Relaxed structures from a DFT study of these cases:
- MoO2Cl2 adsorbed on a full inhibitor layer of ethanol (bound by EtOH → C2H5O* + H*; 5.1 per nm²) on bare C54-TiSi2(001)
- the reaction [C2H5O]* + MoO2Cl2 → Cl* + [C2H5O]MoO2Cl at a full inhibitor layer of ethanol (bound by EtOH → C2H5O* + H*; 5.1 per nm²) on bare C54-TiSi2(001)
- the reaction MoO2Cl2 → MoOCl2* + O* at a full inhibitor layer of ethanol (bound by EtOH → C2H5O* + H*; 5.1 per nm²) on bare C54-TiSi2(001)
- the reaction MoO2Cl2 → MoO2Cl* + Cl* at a full inhibitor layer of ethanol (bound by EtOH → C2H5O* + H*; 5.1 per nm²) on bare C54-TiSi2(001)
- MoO2Cl2 adsorbed on a full inhibitor layer of ethanol (bound by EtOH → C2H5O* + H*; 5.1 per nm²), less one molecule per cell, on bare C54-TiSi2(001)
- the reaction MoO2Cl2 → MoO2Cl* + Cl* at a full inhibitor layer of ethanol (bound by EtOH → C2H5O* + H*; 5.1 per nm²), less one molecule per cell, on bare C54-TiSi2(001)

They can include metastable forms and reference structures, such as a clean host or a free molecule. Learned potentials proposed many of the starting structures, and made any amorphous part.

A slab (C16Cl2H48MoO10Si64Ti32), relaxed in r2SCAN+rVV10 with the first 48 atoms held:
173
Lattice="12.5473 0 0 -1.763 12.492 0 0 0 27.5" pbc="T T F"
Si 4.962 0.254 6
Ti 2.242 0.781 6
Si 12.07 1.307 6
Si 9.447 1.816 6
Ti 6.727 2.342 6
Si 4.008 2.869 6
Si 1.384 3.377 6
Ti 11.212 3.904 6
Si 8.493 4.43 6
Si 5.869 4.939 6
Ti 3.15 5.465 6
Si 0.43 5.992 6
Si 10.354 6.5 6
Ti 7.634 7.027 6
Si 4.915 7.553 6
Si 2.292 8.062 6
Ti -0.428 8.588 6
Si 9.4 9.115 6
Si 6.776 9.623 6
Ti 4.057 10.15 6
Si 1.338 10.676 6
Si -1.286 11.184 6
Ti 8.542 11.711 6
Si 5.822 12.238 6
Ti 0 0 8.127
Si 9.828 0.527 8.127
Si 7.204 1.035 8.127
Ti 4.485 1.562 8.127
Si 1.765 2.088 8.127
Si 11.689 2.596 8.127
Ti 8.97 3.123 8.127
Si 6.25 3.65 8.127
Si 3.627 4.158 8.127
Ti 0.907 4.684 8.127
Si 10.735 5.211 8.127
Si 8.112 5.719 8.127
Ti 5.392 6.246 8.127
Si 2.673 6.773 8.127
Si 0.049 7.281 8.127
Ti 9.877 7.808 8.127
Si 7.158 8.334 8.127
Si 4.534 8.842 8.127
Ti 1.815 9.369 8.127
Si -0.905 9.896 8.127
Si 9.019 10.404 8.127
Ti 6.299 10.931 8.127
Si 3.58 11.457 8.127
Si 0.956 11.965 8.127
Ti 8.098 9.367 10.243
Si 7.217 11.982 10.245
Ti 4.523 12.487 10.241
Si 3.601 0.513 10.301
Si 0.927 1.058 10.279
Ti 10.75 1.585 10.321
Si 7.994 2.061 10.263
Si 5.377 2.611 10.291
Ti 2.688 3.135 10.267
Si -0.017 3.64 10.265
Si 9.93 4.189 10.271
Ti 7.177 4.657 10.33
Si 4.459 5.198 10.289
Si 1.83 5.722 10.263
Ti 11.642 6.288 10.304
Si 8.928 6.761 10.253
Si 6.31 7.283 10.262
Ti 3.614 7.771 10.348
Si 0.902 8.32 10.252
Si 10.792 8.879 10.281
Si 5.401 9.868 10.268
Si 2.731 10.396 10.274
Ti 0.021 10.966 10.347
Si 9.85 11.453 10.251
Si 11.309 0.155 12.298
Si 5.983 1.352 12.329
Si 2.97 1.726 12.321
Si -0.468 4.856 12.277
Si 6.63 6.112 12.314
Si 8.606 7.975 12.295
Si 3.06 9.187 12.326
Si 0.404 9.447 12.301
Si 7.591 10.765 12.276
Si 5 11.1 12.293
Si 2.283 4.494 12.381
Si 10.232 2.943 12.486
Si 7.66 3.297 12.502
Si 11.163 7.6 12.523
Ti 8.546 0.71 12.594
Ti 9.382 5.488 12.573
Si 4.094 6.422 12.575
Ti 1.351 7.013 12.602
Ti 5.903 8.645 12.593
Ti 10.249 10.125 12.602
Ti 2.376 11.685 12.631
Si -0.47 12.294 12.572
Ti 0.454 2.381 12.669
Ti 4.895 3.869 12.65
H 3.806 2.371 13.441
H 5.241 0.657 13.493
H 1.794 3.698 13.616
H 10.262 2.633 13.958
H 7.514 3.578 13.971
H 3.95 6.771 14.028
H 11.243 7.222 13.973
H -0.415 11.912 14.019
O 8.46 0.714 14.375
O 0.204 2.204 14.434
O 4.941 4.068 14.438
O 9.275 5.428 14.353
O 1.279 6.936 14.381
O 5.839 8.802 14.384
O 10.035 10.049 14.388
O 2.115 11.452 14.409
H 8.404 9.129 15.192
H 0.577 10.326 15.155
H 10.95 0.4 15.26
H 6.793 5.83 15.301
H -0.66 5.395 15.393
H 4.916 10.342 15.352
H 6.457 2.065 15.511
H 2.689 3.01 15.538
C 9.287 9.695 15.521
C 1.523 10.784 15.488
C 5.463 9.416 15.586
H 6.17 0.328 15.72
C 8.25 0.906 15.746
C -0.285 2.037 15.737
H 0.909 4.655 15.735
C 8.828 5.219 15.66
C 0.934 6.807 15.731
C 4.516 4.146 15.773
H 8.577 4.154 15.773
H 7.86 7.138 15.827
H 2.187 9.966 15.797
H 10.785 12.387 15.822
H 11.457 2.764 15.898
H 4.009 5.112 15.91
H 3.711 8.203 15.863
C 11.754 0.629 15.964
C 6.789 1.17 16.042
H 4.096 2.04 15.986
C 0.247 5.483 15.996
C 7.622 6.083 15.968
H 0.281 7.648 15.999
H 10.434 7.944 16.026
H 8.929 10.615 15.999
H 8.874 1.748 16.077
C 3.598 2.998 16.143
H 6.371 9.7 16.135
H 8.602 0.011 16.277
H 2.385 0.063 16.309
H 9.654 5.443 16.348
H 1.849 6.893 16.331
H 0.519 2.278 16.445
H 5.405 4.144 16.416
C 4.606 8.486 16.42
C 10.111 8.876 16.494
C 1.265 11.737 16.637
H 5.155 7.576 16.669
H 10.995 9.435 16.81
H 11.361 0.546 16.98
H 7.302 5.925 17
H 2.201 12.161 17.005
H 6.645 1.335 17.112
H -0.025 5.396 17.051
H 3.317 3.073 17.197
H 4.304 8.979 17.347
H 9.521 8.631 17.379
H 0.773 11.215 17.461
O 10.254 2.814 18.131
O 7.603 3.616 18.293
Mo 9.118 3.67 19.048
Cl 9.784 5.834 19.279
Cl 8.978 2.784 21.128

A slab (C16Cl2H48MoO10Si64Ti32), relaxed in r2SCAN+rVV10 with the first 48 atoms held:
173
Lattice="12.5473 0 0 -1.763 12.492 0 0 0 27.5" pbc="T T F"
Si 4.962 0.254 6
Ti 2.242 0.781 6
Si 12.07 1.307 6
Si 9.447 1.816 6
Ti 6.727 2.342 6
Si 4.008 2.869 6
Si 1.384 3.377 6
Ti 11.212 3.904 6
Si 8.493 4.43 6
Si 5.869 4.939 6
Ti 3.15 5.465 6
Si 0.43 5.992 6
Si 10.354 6.5 6
Ti 7.634 7.027 6
Si 4.915 7.553 6
Si 2.292 8.062 6
Ti -0.428 8.588 6
Si 9.4 9.115 6
Si 6.776 9.623 6
Ti 4.057 10.15 6
Si 1.338 10.676 6
Si -1.286 11.184 6
Ti 8.542 11.711 6
Si 5.822 12.238 6
Ti 0 0 8.127
Si 9.828 0.527 8.127
Si 7.204 1.035 8.127
Ti 4.485 1.562 8.127
Si 1.765 2.088 8.127
Si 11.689 2.596 8.127
Ti 8.97 3.123 8.127
Si 6.25 3.65 8.127
Si 3.627 4.158 8.127
Ti 0.907 4.684 8.127
Si 10.735 5.211 8.127
Si 8.112 5.719 8.127
Ti 5.392 6.246 8.127
Si 2.673 6.773 8.127
Si 0.049 7.281 8.127
Ti 9.877 7.808 8.127
Si 7.158 8.334 8.127
Si 4.534 8.842 8.127
Ti 1.815 9.369 8.127
Si -0.905 9.896 8.127
Si 9.019 10.404 8.127
Ti 6.299 10.931 8.127
Si 3.58 11.457 8.127
Si 0.956 11.965 8.127
Ti 8.097 9.366 10.24
Si 7.219 11.98 10.245
Ti 4.524 12.486 10.241
Si 3.602 0.51 10.299
Si 0.926 1.058 10.282
Ti 10.751 1.586 10.321
Si 7.993 2.06 10.265
Si 5.381 2.609 10.29
Ti 2.69 3.134 10.264
Si -0.017 3.643 10.257
Si 9.928 4.191 10.272
Ti 7.177 4.656 10.333
Si 4.457 5.198 10.288
Si 1.831 5.722 10.263
Ti 11.64 6.29 10.303
Si 8.925 6.763 10.256
Si 6.309 7.286 10.261
Ti 3.613 7.771 10.349
Si 0.904 8.318 10.251
Si 10.79 8.879 10.279
Si 5.399 9.869 10.271
Si 2.732 10.396 10.277
Ti 0.022 10.964 10.349
Si 9.851 11.45 10.251
Si 11.31 0.155 12.294
Si 5.983 1.346 12.334
Si 2.977 1.727 12.317
Si -0.475 4.852 12.269
Si 6.627 6.116 12.311
Si 8.603 7.982 12.3
Si 3.057 9.184 12.331
Si 0.402 9.44 12.301
Si 7.595 10.76 12.276
Si 5 11.103 12.298
Si 2.275 4.485 12.382
Si 10.23 2.945 12.486
Si 7.665 3.294 12.507
Si 11.157 7.601 12.522
Ti 8.552 0.709 12.591
Ti 0.456 2.371 12.641
Ti 4.894 3.868 12.643
Ti 9.379 5.491 12.575
Si 4.089 6.42 12.577
Ti 1.344 7.004 12.603
Ti 5.899 8.644 12.599
Ti 10.253 10.127 12.599
Ti 2.368 11.681 12.636
Si -0.463 12.305 12.568
H 3.803 2.376 13.443
H 5.239 0.649 13.5
H 1.776 3.684 13.614
H 10.297 2.659 13.96
H 7.53 3.575 13.978
H 3.949 6.764 14.031
H 11.242 7.224 13.972
H -0.416 11.945 14.02
O 8.511 0.728 14.373
O 0.225 2.084 14.414
O 4.971 4.067 14.427
O 9.265 5.45 14.355
O 1.266 6.872 14.38
O 5.846 8.785 14.389
O 10.094 10.095 14.389
O 2.093 11.431 14.411
H 11.863 0.366 15.045
H 6.774 5.948 15.251
H 1.758 9.635 15.312
C 12.19 1.339 15.448
H -0.731 5.37 15.374
H 8.44 9.453 15.382
H 0.448 10.815 15.443
H 6.499 2.042 15.535
H 5.073 10.334 15.461
C 1.543 10.702 15.472
H 2.741 3.054 15.597
H 0.79 4.504 15.617
C 5.505 9.336 15.63
C 9.434 9.868 15.602
C 8.332 0.947 15.742
C 8.791 5.308 15.662
C 0.966 6.658 15.731
H 7.868 7.256 15.713
H 6.274 0.3 15.754
H 11.29 1.869 15.787
C 4.607 4.135 15.78
H 8.509 4.256 15.814
H 3.607 8.332 15.797
C 0.203 5.364 15.942
C 7.603 6.216 15.911
H 8.923 1.826 16.033
H 4.137 2.037 15.978
H 4.129 5.109 15.952
H 10.368 7.966 15.983
C 6.868 1.162 16.066
H 0.378 7.514 16.087
H 9.284 10.834 16.104
H 1.519 0.65 16.239
C 3.671 3.007 16.166
H 6.421 9.469 16.221
H 8.736 0.082 16.286
H 1.909 6.645 16.293
H 5.522 4.101 16.385
H 9.61 5.539 16.356
C 4.529 8.444 16.371
H 4.961 7.453 16.522
C 10.221 8.923 16.488
C 0.609 1.138 16.596
H 11.2 9.347 16.723
C 2.086 11.169 16.807
H 7.27 6.124 16.946
H 3.168 11.043 16.851
H 0.88 2.093 17.048
H -0.037 5.242 17.002
H 1.857 12.224 16.97
H 6.733 1.325 17.137
H 3.431 3.073 17.23
H 4.288 8.872 17.346
H 0.153 0.511 17.366
H 9.686 8.744 17.423
H 1.639 10.589 17.618
O 7.442 3.685 18.231
Cl 10.612 2.936 18.368
Mo 8.77 3.939 19.25
Cl 9.231 6.163 19.379
O 8.449 3.314 20.78

A slab (C16Cl2H48MoO10Si64Ti32), relaxed in r2SCAN+rVV10 with the first 48 atoms held:
173
Lattice="12.5473 0 0 -1.763 12.492 0 0 0 27.5" pbc="T T F"
Si 4.962 0.254 6
Ti 2.242 0.781 6
Si 12.07 1.307 6
Si 9.447 1.816 6
Ti 6.727 2.342 6
Si 4.008 2.869 6
Si 1.384 3.377 6
Ti 11.212 3.904 6
Si 8.493 4.43 6
Si 5.869 4.939 6
Ti 3.15 5.465 6
Si 0.43 5.992 6
Si 10.354 6.5 6
Ti 7.634 7.027 6
Si 4.915 7.553 6
Si 2.292 8.062 6
Ti -0.428 8.588 6
Si 9.4 9.115 6
Si 6.776 9.623 6
Ti 4.057 10.15 6
Si 1.338 10.676 6
Si -1.286 11.184 6
Ti 8.542 11.711 6
Si 5.822 12.238 6
Ti 0 0 8.127
Si 9.828 0.527 8.127
Si 7.204 1.035 8.127
Ti 4.485 1.562 8.127
Si 1.765 2.088 8.127
Si 11.689 2.596 8.127
Ti 8.97 3.123 8.127
Si 6.25 3.65 8.127
Si 3.627 4.158 8.127
Ti 0.907 4.684 8.127
Si 10.735 5.211 8.127
Si 8.112 5.719 8.127
Ti 5.392 6.246 8.127
Si 2.673 6.773 8.127
Si 0.049 7.281 8.127
Ti 9.877 7.808 8.127
Si 7.158 8.334 8.127
Si 4.534 8.842 8.127
Ti 1.815 9.369 8.127
Si -0.905 9.896 8.127
Si 9.019 10.404 8.127
Ti 6.299 10.931 8.127
Si 3.58 11.457 8.127
Si 0.956 11.965 8.127
Si 7.999 2.07 10.243
Si 8.933 6.767 10.24
Si 9.847 11.448 10.243
Si 3.609 0.513 10.349
Si 0.937 1.046 10.256
Ti 10.742 1.589 10.307
Si 5.346 2.62 10.289
Ti 2.662 3.15 10.312
Si -0.045 3.661 10.255
Si 9.918 4.213 10.266
Ti 7.175 4.665 10.307
Si 4.443 5.21 10.282
Si 1.84 5.725 10.278
Ti 11.65 6.288 10.31
Si 6.313 7.276 10.255
Ti 3.604 7.778 10.312
Si 0.875 8.347 10.255
Si 10.786 8.876 10.282
Ti 8.075 9.378 10.257
Si 5.365 9.879 10.258
Si 2.737 10.422 10.289
Ti 0.02 10.961 10.334
Si 7.222 11.977 10.252
Ti 4.536 12.466 10.289
Si 11.31 0.156 12.276
Si 6.022 1.444 12.264
Si -0.39 4.856 12.293
Si 6.636 6.084 12.298
Si 8.619 7.975 12.275
Si 3.162 9.199 12.298
Si 0.494 9.506 12.331
Si 7.57 10.788 12.305
Si 2.923 1.742 12.366
Si 10.262 2.977 12.443
Si 7.701 3.338 12.473
Si 2.256 4.527 12.493
Si 4.048 6.427 12.531
Si 11.197 7.631 12.513
Si 5.066 11.097 12.464
Si -0.456 12.291 12.54
Ti 8.567 0.767 12.555
Ti 0.374 2.315 12.577
Ti 4.941 3.921 12.623
Ti 9.395 5.517 12.582
Ti 1.333 7.027 12.588
Ti 5.903 8.606 12.559
Ti 10.241 10.126 12.592
Ti 2.459 11.726 12.71
H 5.016 0.901 13.313
H 3.637 2.369 13.55
H 10.375 2.667 13.91
H 7.622 3.619 13.941
H 2.266 4.122 13.946
O 4.285 11.453 13.906
H 4.057 6.848 13.972
H 11.257 7.26 13.968
H -0.426 11.902 13.979
O 8.772 0.74 14.331
O 6.133 8.543 14.321
O 0.376 2.354 14.384
O 5.136 4.001 14.413
O 9.383 5.422 14.377
O 1.381 6.905 14.36
O 10.388 10.073 14.372
O 1.883 11.842 14.709
H 2.474 1.017 14.967
O 3.271 8.98 14.975
H 10.589 0.591 15.237
H -0.063 4.09 15.344
H 4.878 1.622 15.426
H 6.631 4.981 15.38
H 8.595 8.432 15.412
H -0.412 9.952 15.418
Mo 3.282 10.594 15.408
C 9.529 0.407 15.465
C 3.12 0.382 15.574
C 0.058 3.021 15.571
H 8.725 3.952 15.603
C 5.78 4.326 15.611
C 9.439 4.787 15.62
H 6.58 7.008 15.559
C 6.478 8.099 15.601
C 11.052 9.963 15.604
H 7.647 11.824 15.637
H 10.436 4.357 15.741
H 1.899 5.468 15.693
C 1.603 6.525 15.688
H 11.637 2.644 15.928
H 6.194 3.407 16.049
H 7.673 9.827 15.997
H -1.654 12.062 16.043
H 4.441 5.922 16.146
H -0.492 6.234 16.111
H 2.442 7.113 16.074
C 7.769 8.744 16.054
H 10.785 9 16.056
C 4.25 1.171 16.197
H 2.083 3.172 16.265
H 5.655 8.339 16.283
H 0.75 12.38 16.334
C 0.37 6.75 16.538
C 10.69 11.106 16.53
H 9.332 2.246 16.58
C 1.113 2.841 16.64
C 4.841 5.007 16.584
H 0.145 7.815 16.604
C 9.101 1.187 16.689
H 8.116 6.083 16.739
Cl 5.148 11.012 16.706
H 4.869 0.545 16.846
H 3.846 1.97 16.819
H 4.006 4.354 16.843
C 9.14 5.715 16.778
H 9.814 6.573 16.774
H 9.634 11.07 16.801
H 8.03 1.071 16.856
H 1.191 1.799 16.951
H 7.996 8.47 17.086
Cl 1.977 10.367 17.371
H -1.257 11.041 17.441
H 0.857 3.443 17.516
H 5.375 5.264 17.502
H 0.543 6.374 17.549
H 9.627 0.808 17.569
H 9.275 5.175 17.718

A slab (C16Cl2H48MoO10Si64Ti32, net moment 0.9 μB), relaxed in r2SCAN+rVV10 with the first 48 atoms held:
173
Lattice="12.5473 0 0 -1.763 12.492 0 0 0 27.5" pbc="T T F"
Si 4.962 0.254 6
Ti 2.242 0.781 6
Si 12.07 1.307 6
Si 9.447 1.816 6
Ti 6.727 2.342 6
Si 4.008 2.869 6
Si 1.384 3.377 6
Ti 11.212 3.904 6
Si 8.493 4.43 6
Si 5.869 4.939 6
Ti 3.15 5.465 6
Si 0.43 5.992 6
Si 10.354 6.5 6
Ti 7.634 7.027 6
Si 4.915 7.553 6
Si 2.292 8.062 6
Ti -0.428 8.588 6
Si 9.4 9.115 6
Si 6.776 9.623 6
Ti 4.057 10.15 6
Si 1.338 10.676 6
Si -1.286 11.184 6
Ti 8.542 11.711 6
Si 5.822 12.238 6
Ti 0 0 8.127
Si 9.828 0.527 8.127
Si 7.204 1.035 8.127
Ti 4.485 1.562 8.127
Si 1.765 2.088 8.127
Si 11.689 2.596 8.127
Ti 8.97 3.123 8.127
Si 6.25 3.65 8.127
Si 3.627 4.158 8.127
Ti 0.907 4.684 8.127
Si 10.735 5.211 8.127
Si 8.112 5.719 8.127
Ti 5.392 6.246 8.127
Si 2.673 6.773 8.127
Si 0.049 7.281 8.127
Ti 9.877 7.808 8.127
Si 7.158 8.334 8.127
Si 4.534 8.842 8.127
Ti 1.815 9.369 8.127
Si -0.905 9.896 8.127
Si 9.019 10.404 8.127
Ti 6.299 10.931 8.127
Si 3.58 11.457 8.127
Si 0.956 11.965 8.127
Si 7.999 2.066 10.246
Si 8.933 6.768 10.24
Si 9.848 11.448 10.245
Si 3.61 0.525 10.34
Si 0.931 1.046 10.257
Ti 10.744 1.588 10.307
Si 5.35 2.622 10.288
Ti 2.66 3.157 10.308
Si -0.043 3.66 10.257
Si 9.918 4.212 10.264
Ti 7.175 4.665 10.308
Si 4.443 5.21 10.281
Si 1.836 5.728 10.277
Ti 11.65 6.287 10.31
Si 6.314 7.277 10.256
Ti 3.605 7.777 10.307
Si 0.879 8.347 10.258
Si 10.788 8.877 10.282
Ti 8.076 9.377 10.258
Si 5.374 9.878 10.261
Si 2.737 10.416 10.285
Ti 0.023 10.961 10.331
Si 7.225 11.977 10.254
Ti 4.529 12.461 10.298
Si 11.321 0.157 12.278
Si 6.02 1.441 12.27
Si -0.389 4.855 12.294
Si 6.637 6.083 12.299
Si 8.624 7.976 12.277
Si 3.16 9.19 12.29
Si 0.503 9.512 12.328
Si 7.564 10.788 12.307
Si 2.935 1.752 12.358
Si 10.268 2.974 12.441
Si 7.702 3.336 12.471
Si 2.254 4.531 12.492
Si 4.047 6.431 12.527
Si 11.198 7.63 12.513
Si 5.053 11.095 12.48
Si -0.423 12.285 12.537
Ti 8.569 0.765 12.558
Ti 0.378 2.313 12.577
Ti 4.941 3.923 12.623
Ti 9.393 5.515 12.578
Ti 1.332 7.026 12.585
Ti 5.903 8.605 12.562
Ti 10.25 10.131 12.594
Ti 2.428 11.75 12.64
H 5.012 0.881 13.308
H 3.642 2.382 13.546
H 10.382 2.665 13.909
H 7.639 3.619 13.94
H 2.275 4.128 13.945
O 4.258 11.409 13.927
H 4.066 6.86 13.966
H 11.278 7.271 13.97
H -0.406 11.895 13.977
O 8.769 0.74 14.336
O 6.146 8.544 14.324
O 0.391 2.353 14.383
O 5.146 4.002 14.414
O 9.398 5.429 14.374
O 1.403 6.924 14.359
O 10.402 10.08 14.374
O 1.941 11.792 14.726
H 2.523 0.97 14.949
O 3.299 9.029 15.009
H 10.604 0.61 15.213
H -0.023 4.092 15.349
H 4.915 1.6 15.407
H 6.651 4.976 15.372
H 8.631 8.409 15.386
H -0.391 9.967 15.409
C 9.549 0.419 15.458
H 6.613 7.002 15.547
Mo 3.357 10.617 15.523
C 3.166 0.344 15.568
C 0.095 3.022 15.574
H 8.752 3.951 15.598
C 5.8 4.323 15.607
C 9.465 4.788 15.614
C 6.512 8.093 15.596
C 11.074 9.976 15.602
H 7.68 11.836 15.639
H 10.464 4.359 15.725
H 1.928 5.48 15.683
C 1.637 6.538 15.684
H 11.679 2.651 15.947
H 6.215 3.402 16.04
C 7.812 8.734 16.03
H 7.724 9.817 15.961
H -1.633 12.077 16.034
H -0.453 6.25 16.131
H 2.484 7.12 16.063
H 10.811 9.015 16.06
C 4.291 1.152 16.182
H 2.132 3.163 16.232
H 4.468 5.92 16.155
H 5.702 8.329 16.294
H 0.792 12.359 16.336
C 0.414 6.767 16.547
C 10.715 11.122 16.526
H 9.368 2.26 16.571
C 1.168 2.836 16.625
C 4.869 5.004 16.588
H 0.19 7.832 16.61
C 9.137 1.202 16.686
H 8.146 6.077 16.746
H 4.917 0.543 16.841
H 3.881 1.953 16.798
C 9.171 5.709 16.778
H 9.844 6.568 16.776
Cl 5.236 11.013 16.8
H 9.66 11.086 16.801
H 8.069 1.089 16.868
H 1.246 1.792 16.931
H 4.034 4.352 16.852
H 8.045 8.47 17.064
H -1.229 11.062 17.434
H 0.931 3.437 17.506
H 5.41 5.258 17.503
Cl 2.051 10.389 17.48
H 9.675 0.825 17.56
H 0.597 6.396 17.557
H 9.31 5.163 17.714

A slab (C16H48O8Si64Ti32), relaxed in r2SCAN+rVV10 with the first 48 atoms held:
168
Lattice="12.5473 0 0 -1.763 12.492 0 0 0 25" pbc="T T F"
Si 4.962 0.254 6
Ti 2.242 0.781 6
Si 12.07 1.307 6
Si 9.447 1.816 6
Ti 6.727 2.342 6
Si 4.008 2.869 6
Si 1.384 3.377 6
Ti 11.212 3.904 6
Si 8.493 4.43 6
Si 5.869 4.939 6
Ti 3.15 5.465 6
Si 0.43 5.992 6
Si 10.354 6.5 6
Ti 7.634 7.027 6
Si 4.915 7.553 6
Si 2.292 8.062 6
Ti -0.428 8.588 6
Si 9.4 9.115 6
Si 6.776 9.623 6
Ti 4.057 10.15 6
Si 1.338 10.676 6
Si -1.286 11.184 6
Ti 8.542 11.711 6
Si 5.822 12.238 6
Ti 0 0 8.127
Si 9.828 0.527 8.127
Si 7.204 1.035 8.127
Ti 4.485 1.562 8.127
Si 1.765 2.088 8.127
Si 11.689 2.596 8.127
Ti 8.97 3.123 8.127
Si 6.25 3.65 8.127
Si 3.627 4.158 8.127
Ti 0.907 4.684 8.127
Si 10.735 5.211 8.127
Si 8.112 5.719 8.127
Ti 5.392 6.246 8.127
Si 2.673 6.773 8.127
Si 0.049 7.281 8.127
Ti 9.877 7.808 8.127
Si 7.158 8.334 8.127
Si 4.534 8.842 8.127
Ti 1.815 9.369 8.127
Si -0.905 9.896 8.127
Si 9.019 10.404 8.127
Ti 6.299 10.931 8.127
Si 3.58 11.457 8.127
Si 0.956 11.965 8.127
Ti 10.771 1.559 10.244
Si 8.942 6.746 10.245
Si 0.902 8.323 10.245
Si 7.211 11.991 10.25
Si 3.589 0.518 10.319
Si 0.935 1.049 10.27
Si 8.073 2.056 10.261
Si 5.378 2.603 10.303
Ti 2.677 3.143 10.316
Si -0.049 3.659 10.251
Si 9.859 4.197 10.276
Ti 7.153 4.678 10.261
Si 4.437 5.21 10.282
Si 1.836 5.717 10.285
Ti 11.647 6.268 10.35
Si 6.308 7.29 10.28
Ti 3.612 7.775 10.341
Si 10.792 8.86 10.291
Ti 8.099 9.362 10.28
Si 5.403 9.876 10.262
Si 2.731 10.395 10.269
Ti 0.026 10.962 10.338
Si 9.859 11.442 10.25
Ti 4.529 12.488 10.257
Si 11.301 0.173 12.277
Si 10.409 2.928 12.302
Si 7.534 3.331 12.313
Si -0.308 4.846 12.323
Si 6.644 6.08 12.314
Si 8.638 7.909 12.301
Si 3.058 9.195 12.327
Si 0.406 9.456 12.297
Si 7.576 10.807 12.281
Si 4.992 11.077 12.305
Si 6.013 1.314 12.35
Si 2.963 1.725 12.361
Si 2.29 4.501 12.516
Si 4.076 6.414 12.544
Ti 8.628 0.781 12.617
Ti 0.398 2.321 12.611
Ti 4.951 3.889 12.629
Ti 9.311 5.4 12.615
Ti 1.357 7.027 12.586
Si 11.171 7.613 12.574
Ti 5.908 8.631 12.587
Ti 10.241 10.122 12.592
Ti 2.372 11.688 12.627
Si -0.462 12.288 12.551
H 3.749 2.272 13.549
H 9.773 2.291 13.547
H 5.351 0.72 13.592
H 8.146 3.971 13.563
H 2.27 4.014 13.953
H 4.023 6.838 13.989
H 11.289 7.331 14.04
H -0.484 11.86 13.992
O 8.452 0.56 14.42
O 0.184 2.172 14.398
O 5.333 3.905 14.404
O 9.696 5.347 14.396
O 1.307 6.896 14.373
O 6.052 8.531 14.388
O 10.027 10.002 14.378
O 2.043 11.638 14.4
H 5.57 11.592 15.316
H 10.95 4.107 15.41
H 6.909 4.721 15.411
H 8.418 9.313 15.418
H 7.319 11.39 15.418
H 2.619 0.355 15.523
H -0.03 0.454 15.476
C 12.269 1.523 15.548
H 6.763 2.961 15.502
H 9.232 3.71 15.537
C 6.185 3.898 15.513
C 9.948 4.547 15.515
H 0.382 5.443 15.457
H 5.439 6.915 15.462
C 9.51 9.378 15.521
C 6.514 12.138 15.467
H 11.172 1.599 15.575
C 0.981 6.353 15.615
H 7.143 7.361 15.65
C 6.126 7.769 15.557
H 9.896 8.35 15.564
C 1.649 12.097 15.657
H 5.014 1.031 15.859
H 2.839 5.306 15.862
H 0.351 7.076 16.153
H 1.211 11.256 16.213
C 4.58 0.199 16.419
C 2.231 6.028 16.409
H 2.827 6.929 16.574
H 3.593 11.94 16.578
H 4.762 9.021 16.652
H 9.459 11.156 16.741
C 8.286 0.347 16.81
C 0.332 2.133 16.795
H 1.421 2.062 16.762
C 5.415 4.034 16.811
C 9.854 5.358 16.793
H 10.578 6.174 16.781
C 5.765 8.604 16.769
C 9.883 10.15 16.771
H 7.471 1.071 16.872
H 0.065 3.188 16.88
H 4.654 3.256 16.892
H 4.92 5.004 16.869
H 8.855 5.786 16.901
H 6.467 9.431 16.895
H 10.969 10.236 16.855
H 9.229 0.877 16.959
H 4.25 0.57 17.392
H 1.966 5.601 17.379
H 6.401 12.115 17.619
H -0.025 1.61 17.685
H 6.099 3.943 17.659
H 10.055 4.724 17.66
H 5.785 7.991 17.674
H 9.503 9.64 17.659
